Relaxed structures: Fm-3m K2O(111) on P-4m2 AlGaAs2(100) [zincblende (110)]

5 cells of K2O(111) on 4 of AlGaAs2(100), with [1-21] along [010]; the film is strained by +3.1% and +1.4% in the plane and −2.0% along its normal. The learned potential PET-MAD placed the film on the substrate, for up to three pairs of terminations. DFT then relaxed up to 6 Å on each side of the interface, with the rest of the substrate held and the rest of the film rigid, and the same atoms of each slab alone.

The interface (24 Al, 48 As, 24 Ga, 50 K and 25 O atoms), relaxed in r2SCAN+rVV10:
171
Lattice="-7.9918 0 0 -3.9959 -11.3438 0 0 0 56" pbc="T T F"
As -8.001 -10.103 7.191
As -4.005 -10.103 7.191
As -8.001 -4.431 7.191
As -4.005 -4.431 7.191
Al -9.998 -8.917 7.848
Al -6.002 -8.917 7.848
Al -6.002 -3.245 7.848
Al -2.006 -3.245 7.848
Ga -7.992 -11.322 9.338
Ga -3.996 -11.322 9.338
Ga -7.992 -5.65 9.338
Ga -3.996 -5.65 9.338
As -9.991 -7.084 9.43
As -5.995 -7.084 9.43
As -5.995 -1.412 9.43
As -1.999 -1.412 9.43
As -7.995 -9.939 11.405
As -3.999 -9.939 11.405
Al -9.992 -8.516 11.43
Al -5.996 -8.516 11.43
As -7.995 -4.267 11.405
As -3.999 -4.267 11.405
Al -5.996 -2.844 11.43
Al -2 -2.844 11.43
As -9.99 -7.093 13.416
As -5.994 -7.093 13.416
Ga -7.992 -5.672 13.416
Ga -3.996 -5.672 13.416
As -5.994 -1.421 13.416
As -1.998 -1.421 13.416
Ga -3.996 0 13.416
Ga 0 0 13.416
As -7.992 -9.923 15.414
As -3.996 -9.923 15.414
Al -9.99 -8.508 15.414
Al -5.994 -8.508 15.414
As -7.992 -4.251 15.414
As -3.996 -4.251 15.414
Al -5.994 -2.836 15.414
Al -1.998 -2.836 15.414
As -9.99 -7.093 17.412
As -5.994 -7.093 17.412
Ga -7.992 -5.672 17.412
Ga -3.996 -5.672 17.412
As -5.994 -1.421 17.412
As -1.998 -1.421 17.412
Ga -3.996 0 17.412
Ga 0 0 17.412
As -7.992 -9.923 19.41
As -3.996 -9.923 19.41
Al -9.99 -8.508 19.41
Al -5.994 -8.508 19.41
As -7.992 -4.251 19.41
As -3.996 -4.251 19.41
Al -5.994 -2.836 19.41
Al -1.998 -2.836 19.41
As -9.99 -7.093 21.408
As -5.994 -7.093 21.408
Ga -7.992 -5.672 21.408
Ga -3.996 -5.672 21.408
As -5.994 -1.421 21.408
As -1.998 -1.421 21.408
Ga -3.996 0 21.408
Ga 0 0 21.408
As -7.992 -9.923 23.406
As -3.996 -9.923 23.406
Al -9.99 -8.508 23.406
Al -5.994 -8.508 23.406
As -7.992 -4.251 23.406
As -3.996 -4.251 23.406
Al -5.994 -2.836 23.406
Al -1.998 -2.836 23.406
As -9.995 -7.119 25.441
As -5.995 -7.117 25.429
Ga -7.994 -5.696 25.375
Ga -4 -5.689 25.385
As -5.997 -1.452 25.442
As -2.002 -1.443 25.43
Ga -7.992 -0.022 25.379
Ga -4.002 -0.023 25.379
As -7.993 -9.919 27.377
As -4.001 -9.917 27.376
As -7.995 -4.244 27.369
As -4.002 -4.247 27.39
Al -9.991 -8.492 27.503
Al -5.997 -8.487 27.485
Al -5.997 -2.81 27.516
Al -2 -2.821 27.48
Ga -8.018 -6.11 28.874
Ga -4.011 -6.106 28.922
Ga -8.02 -0.428 28.9
Ga -4.01 -0.436 28.901
As -6.029 -7.246 29.618
As -2.023 -1.597 29.621
As -10.001 -7.26 29.653
As -6.016 -1.553 29.655
K -8.82 -9.905 32.392
K -4.644 -3.177 32.433
K -4.582 -7.78 32.544
K -8.758 -5.486 32.518
K -0.665 -0.989 32.611
O -11.381 -10.017 33.579
O -7.475 -7.743 33.639
O -3.398 -5.471 33.572
O -7.425 -3.226 33.641
O -3.409 -0.95 33.608
K -6.133 -10.008 34.326
K -6.08 -5.476 34.328
K -10.047 -7.742 34.443
K -2.082 -3.218 34.406
K -6.021 -0.944 34.37
K -11.441 -10.029 36.203
K -7.407 -7.738 36.244
K -3.452 -5.471 36.218
K -7.414 -3.212 36.237
K -3.422 -0.93 36.234
O -6.097 -10.016 37.12
O -10.105 -7.74 37.139
O -6.089 -5.477 37.126
O -2.11 -3.21 37.136
O -6.095 -0.933 37.129
K -8.766 -10.013 37.984
K -4.771 -7.744 37.984
K -8.766 -5.476 37.984
K -4.771 -3.207 37.984
K -0.775 -0.938 37.984
K -6.104 -10.013 39.789
K -10.1 -7.744 39.789
K -6.104 -5.476 39.789
K -2.108 -3.207 39.789
K -6.104 -0.938 39.789
O -8.768 -10.014 40.678
O -4.772 -7.745 40.678
O -8.768 -5.476 40.678
O -4.772 -3.208 40.678
O -0.776 -0.939 40.678
K -11.43 -10.013 41.565
K -7.434 -7.744 41.565
K -3.438 -5.476 41.565
K -7.434 -3.207 41.565
K -3.438 -0.938 41.565
K -8.768 -10.013 43.37
K -4.772 -7.744 43.37
K -8.768 -5.476 43.37
K -4.772 -3.207 43.37
K -0.776 -0.938 43.37
O -11.437 -10.016 44.242
O -7.441 -7.747 44.242
O -3.446 -5.478 44.242
O -7.441 -3.209 44.242
O -3.446 -0.941 44.242
K -6.12 -10.014 45.117
K -10.116 -7.745 45.117
K -6.12 -5.477 45.117
K -2.124 -3.208 45.117
K -6.12 -0.939 45.117
K -11.463 -10.011 46.93
K -7.467 -7.743 46.93
K -3.471 -5.474 46.93
K -7.467 -3.205 46.93
K -3.471 -0.936 46.93
O -6.133 -10.014 47.804
O -10.129 -7.746 47.804
O -6.133 -5.477 47.804
O -2.137 -3.208 47.804
O -6.133 -0.94 47.804
K -8.821 -10.014 48.816
K -4.825 -7.745 48.816
K -8.821 -5.476 48.816
K -4.825 -3.207 48.816
K -0.829 -0.939 48.816

The strained slab of Fm-3m K2O(111) alone (50 K and 25 O atoms), relaxed in r2SCAN+rVV10:
75
Lattice="-7.9918 0 0 -3.9959 -11.3438 0 0 0 30.24" pbc="T T F"
K -8.732 -10.008 7.029
K -4.736 -7.74 7.029
K -8.732 -5.471 7.029
K -4.736 -3.202 7.029
K -0.74 -0.933 7.029
O -11.42 -10.008 7.987
O -7.424 -7.739 7.987
O -3.428 -5.47 7.987
O -7.424 -3.201 7.987
O -3.428 -0.933 7.987
K -6.088 -10.008 8.854
K -10.085 -7.739 8.854
K -6.088 -5.47 8.854
K -2.093 -3.201 8.854
K -6.088 -0.933 8.854
K -11.434 -10.005 10.67
K -7.438 -7.737 10.67
K -3.442 -5.468 10.67
K -7.438 -3.199 10.67
K -3.442 -0.93 10.67
O -6.11 -10.004 11.546
O -10.106 -7.736 11.546
O -6.11 -5.467 11.546
O -2.114 -3.198 11.546
O -6.11 -0.929 11.546
K -8.779 -10.003 12.427
K -4.783 -7.734 12.427
K -8.779 -5.465 12.427
K -4.783 -3.197 12.427
K -0.787 -0.928 12.427
K -6.116 -10.003 14.232
K -10.112 -7.734 14.232
K -6.116 -5.465 14.232
K -2.12 -3.197 14.232
K -6.116 -0.928 14.232
O -8.78 -10.004 15.121
O -4.784 -7.735 15.121
O -8.78 -5.466 15.121
O -4.784 -3.198 15.121
O -0.788 -0.929 15.121
K -11.443 -10.003 16.008
K -7.447 -7.734 16.008
K -3.451 -5.465 16.008
K -7.447 -3.197 16.008
K -3.451 -0.928 16.008
K -8.78 -10.003 17.813
K -4.784 -7.734 17.813
K -8.78 -5.465 17.813
K -4.784 -3.197 17.813
K -0.788 -0.928 17.813
O -11.45 -10.006 18.685
O -7.454 -7.737 18.685
O -3.458 -5.468 18.685
O -7.454 -3.199 18.685
O -3.458 -0.931 18.685
K -6.133 -10.004 19.56
K -10.129 -7.735 19.56
K -6.133 -5.467 19.56
K -2.137 -3.198 19.56
K -6.133 -0.929 19.56
K -11.476 -10.001 21.373
K -7.48 -7.733 21.373
K -3.484 -5.464 21.373
K -7.48 -3.195 21.373
K -3.484 -0.926 21.373
O -6.146 -10.005 22.247
O -10.142 -7.736 22.247
O -6.146 -5.467 22.247
O -2.15 -3.198 22.247
O -6.146 -0.929 22.247
K -8.834 -10.004 23.259
K -4.838 -7.735 23.259
K -8.834 -5.466 23.259
K -4.838 -3.197 23.259
K -0.842 -0.928 23.259

The interface (24 Al, 48 As, 24 Ga, 50 K and 25 O atoms), relaxed in r2SCAN+rVV10:
171
Lattice="-7.9918 0 0 -3.9959 -11.3438 0 0 0 56" pbc="T T F"
As -9.993 -7.261 7.194
As -5.997 -7.261 7.194
As -5.997 -1.589 7.194
As -2.001 -1.589 7.194
Ga -7.995 -6.09 7.886
Ga -3.999 -6.09 7.886
Ga -7.995 -0.418 7.886
Ga -3.999 -0.418 7.886
Al -9.99 -8.497 9.326
Al -5.994 -8.497 9.326
Al -5.994 -2.825 9.326
Al -1.998 -2.825 9.326
As -7.994 -9.912 9.443
As -3.998 -9.912 9.443
As -7.994 -4.24 9.443
As -3.998 -4.24 9.443
As -9.987 -7.128 11.398
As -5.991 -7.128 11.398
Ga -7.988 -5.69 11.441
Ga -3.992 -5.69 11.441
As -5.991 -1.456 11.398
As -1.995 -1.456 11.398
Ga -7.988 -0.018 11.441
Ga -3.992 -0.018 11.441
As -7.992 -9.923 13.42
As -3.996 -9.923 13.42
Al -9.99 -8.508 13.42
Al -5.994 -8.508 13.42
As -7.992 -4.251 13.42
As -3.996 -4.251 13.42
Al -5.994 -2.836 13.42
Al -1.998 -2.836 13.42
As -9.99 -7.093 15.418
As -5.994 -7.093 15.418
Ga -7.992 -5.672 15.418
Ga -3.996 -5.672 15.418
As -5.994 -1.421 15.418
As -1.998 -1.421 15.418
Ga -3.996 0 15.418
Ga 0 0 15.418
As -7.992 -9.923 17.416
As -3.996 -9.923 17.416
Al -9.99 -8.508 17.416
Al -5.994 -8.508 17.416
As -7.992 -4.251 17.416
As -3.996 -4.251 17.416
Al -5.994 -2.836 17.416
Al -1.998 -2.836 17.416
As -9.99 -7.093 19.414
As -5.994 -7.093 19.414
Ga -7.992 -5.672 19.414
Ga -3.996 -5.672 19.414
As -5.994 -1.421 19.414
As -1.998 -1.421 19.414
Ga -3.996 0 19.414
Ga 0 0 19.414
As -7.992 -9.923 21.412
As -3.996 -9.923 21.412
Al -9.99 -8.508 21.412
Al -5.994 -8.508 21.412
As -7.992 -4.251 21.412
As -3.996 -4.251 21.412
Al -5.994 -2.836 21.412
Al -1.998 -2.836 21.412
As -9.99 -7.093 23.409
As -5.994 -7.093 23.409
Ga -7.992 -5.672 23.409
Ga -3.996 -5.672 23.409
As -5.994 -1.421 23.409
As -1.998 -1.421 23.409
Ga -3.996 0 23.409
Ga 0 0 23.409
As -7.993 -9.938 25.423
As -4 -9.942 25.437
Al -9.992 -8.518 25.392
Al -5.996 -8.51 25.404
As -7.994 -4.273 25.436
As -3.999 -4.266 25.425
Al -5.998 -2.843 25.399
Al -1.998 -2.844 25.396
As -9.987 -7.079 27.39
As -5.991 -7.078 27.415
As -5.988 -1.41 27.406
As -1.998 -1.404 27.396
Ga -7.986 -11.308 27.477
Ga -3.989 -11.316 27.5
Ga -7.988 -5.635 27.506
Ga -3.987 -5.642 27.476
Al -10.01 -8.953 28.901
Al -6.001 -3.269 28.949
Al -2.023 -3.255 28.94
Al -6.004 -8.922 28.979
As -8.021 -10.092 29.631
As -4.014 -4.445 29.64
As -4.005 -10.1 29.67
As -8.014 -4.398 29.663
K -6.544 -5.95 32.41
K -6.764 -1.283 32.381
K -6.526 -10.58 32.539
K -10.708 -8.259 32.533
K -2.615 -3.796 32.62
O -5.337 -8.256 33.545
O -9.42 -10.521 33.625
O -9.378 -6.01 33.64
O -5.336 -3.738 33.584
O -1.33 -1.456 33.563
K -8.018 -8.251 34.309
K -7.952 -3.724 34.343
K -4.076 -1.45 34.315
K -4.001 -10.522 34.444
K -4.022 -6.004 34.416
K -9.341 -10.518 36.232
K -5.394 -8.253 36.207
K -9.345 -5.991 36.233
K -5.362 -3.71 36.222
K -1.389 -1.474 36.193
O -4.051 -10.519 37.125
O -8.02 -8.259 37.11
O -4.05 -5.992 37.123
O -8.027 -3.714 37.111
O -4.037 -1.457 37.103
K -6.707 -10.526 37.973
K -10.703 -8.257 37.973
K -6.707 -5.988 37.973
K -2.711 -3.72 37.973
K -6.707 -1.451 37.973
K -4.044 -10.526 39.778
K -8.04 -8.257 39.778
K -4.044 -5.988 39.778
K -8.04 -3.72 39.778
K -4.044 -1.451 39.778
O -6.708 -10.527 40.667
O -10.704 -8.258 40.667
O -6.708 -5.989 40.667
O -2.712 -3.721 40.667
O -6.708 -1.452 40.667
K -9.371 -10.526 41.554
K -5.375 -8.257 41.554
K -9.371 -5.988 41.554
K -5.375 -3.72 41.554
K -1.379 -1.451 41.554
K -6.708 -10.526 43.359
K -10.704 -8.257 43.359
K -6.708 -5.988 43.359
K -2.712 -3.72 43.359
K -6.708 -1.451 43.359
O -9.378 -10.528 44.231
O -5.382 -8.26 44.231
O -9.378 -5.991 44.231
O -5.382 -3.722 44.231
O -1.386 -1.454 44.231
K -4.061 -10.527 45.106
K -8.057 -8.258 45.106
K -4.061 -5.99 45.106
K -8.057 -3.721 45.106
K -4.061 -1.452 45.106
K -9.404 -10.524 46.919
K -5.408 -8.255 46.919
K -9.404 -5.987 46.919
K -5.408 -3.718 46.919
K -1.412 -1.449 46.919
O -4.074 -10.527 47.793
O -8.07 -8.259 47.793
O -4.074 -5.99 47.793
O -8.07 -3.721 47.793
O -4.074 -1.452 47.793
K -6.762 -10.526 48.805
K -10.758 -8.258 48.805
K -6.762 -5.989 48.805
K -2.766 -3.72 48.805
K -6.762 -1.451 48.805
